Relaxed structures from a DFT study of gaseous SnH3(NEt2); name: (diethylamido)trihydridotin

They can include metastable forms and fragments. An ion may have rearranged or come apart. Learned potentials proposed many of the starting structures.

The neutral form of SnH3(NEt2) (4 C, 13 H, 1 N and 1 Sn atoms, singlet), relaxed in ωB97X-D3(BJ):
19
pbc="F F F"
Sn -0.807 1.831 0.031
H -2.05 2.203 -1.072
H 0.629 2.634 -0.448
H -1.247 2.281 1.615
C 1.175 -0.426 1.945
C -0.229 -0.727 1.412
N -0.541 -0.175 0.099
C 0.189 -0.8 -0.995
C -0.335 -0.364 -2.357
H 1.957 -0.821 1.278
H 1.335 0.662 2.041
H 1.324 -0.875 2.94
H -0.976 -0.35 2.132
H -0.376 -1.823 1.369
H 0.073 -1.897 -0.899
H 1.282 -0.604 -0.953
H -0.149 0.708 -2.544
H -1.42 -0.539 -2.431
H 0.167 -0.919 -3.164

The cation of SnH3(NEt2) (4 C, 13 H, 1 N and 1 Sn atoms, charge +1, doublet), relaxed in ωB97X-D3(BJ):
19
pbc="F F F"
Sn 1.875 -0.446 -0.931
H 1.157 -1.479 -2.051
H 2.359 1.061 -1.512
H 2.889 -1.158 0.21
C -0.991 1.846 -1.062
C -0.203 1.581 0.231
N 0.204 0.19 0.277
C -0.587 -0.698 1.098
C -0.291 -2.173 0.895
H -1.899 1.226 -1.107
H -1.291 2.903 -1.084
H -0.38 1.648 -1.957
H 0.705 2.206 0.248
H -0.814 1.817 1.115
H -0.404 -0.388 2.148
H -1.652 -0.46 0.912
H -0.929 -2.77 1.562
H -0.504 -2.488 -0.137
H 0.754 -2.417 1.145

The anion of SnH3(NEt2) (4 C, 13 H, 1 N and 1 Sn atoms, charge -1, doublet), relaxed in ωB97X-D3(BJ):
19
pbc="F F F"
Sn 0.604 2.27 -0.369
H 0.082 2.247 -2.042
H 1.572 3.851 -0.512
H -0.765 2.97 0.468
C -0.568 0.217 2.267
C 0.182 -0.484 1.138
N -0.083 0.114 -0.153
C 0.462 -0.699 -1.22
C -0.428 -1.895 -1.59
H -0.244 1.264 2.366
H -1.65 0.227 2.057
H -0.397 -0.291 3.234
H -0.121 -1.553 1.139
H 1.275 -0.492 1.383
H 1.487 -1.079 -0.987
H 0.572 -0.069 -2.121
H -1.424 -1.539 -1.899
H -0.567 -2.581 -0.737
H 0.011 -2.48 -2.42

The neutral form of SnH2(NEt2) (4 C, 12 H, 1 N and 1 Sn atoms, doublet), relaxed in ωB97X-D3(BJ):
18
pbc="F F F"
Sn 2.084 -0.222 -0.737
H 2.074 -0.251 -2.466
H 3.057 1.11 -0.228
C -1.307 -1.758 -0.792
C -0.869 -0.348 -1.198
N 0.145 0.263 -0.346
C -0.334 0.602 0.986
C 0.686 1.376 1.808
H -0.444 -2.444 -0.791
H -1.755 -1.775 0.213
H -2.056 -2.15 -1.499
H -0.482 -0.371 -2.23
H -1.751 0.32 -1.215
H -1.247 1.219 0.867
H -0.647 -0.297 1.552
H 1.028 2.274 1.27
H 1.571 0.76 2.041
H 0.245 1.69 2.766

The cation of SnH2(NEt2) (4 C, 12 H, 1 N and 1 Sn atoms, charge +1, singlet), relaxed in ωB97X-D3(BJ):
18
pbc="F F F"
Sn -1.399 1.19 0.437
H -2.206 1.987 -0.794
H -1.803 1.42 2.044
C -0.288 0.448 -2.465
C 0.471 -0.303 -1.389
N 0.03 -0.025 -0.009
C 0.804 -0.784 0.991
C 0.399 -0.539 2.431
H -1.36 0.19 -2.473
H -0.179 1.54 -2.364
H 0.114 0.175 -3.451
H 0.381 -1.39 -1.551
H 1.546 -0.06 -1.445
H 1.868 -0.53 0.847
H 0.696 -1.854 0.745
H -0.647 -0.829 2.623
H 0.544 0.513 2.728
H 1.029 -1.149 3.094

The anion of SnH2(NEt2) (4 C, 12 H, 1 N and 1 Sn atoms, charge -1, singlet), relaxed in ωB97X-D3(BJ):
18
pbc="F F F"
Sn 1.701 0.574 -1.517
H 2.591 -0.518 -0.38
H 2.352 2.037 -0.715
C -0.959 -1.817 -1.074
C -1.158 -0.292 -1.108
N -0.152 0.5 -0.434
C -0.14 0.265 0.994
C 0.536 1.392 1.769
H 0.015 -2.082 -1.518
H -0.972 -2.203 -0.041
H -1.753 -2.338 -1.64
H -1.193 0.025 -2.167
H -2.165 -0.066 -0.683
H -1.191 0.174 1.356
H 0.359 -0.692 1.277
H 0.048 2.356 1.55
H 1.593 1.482 1.475
H 0.488 1.205 2.858
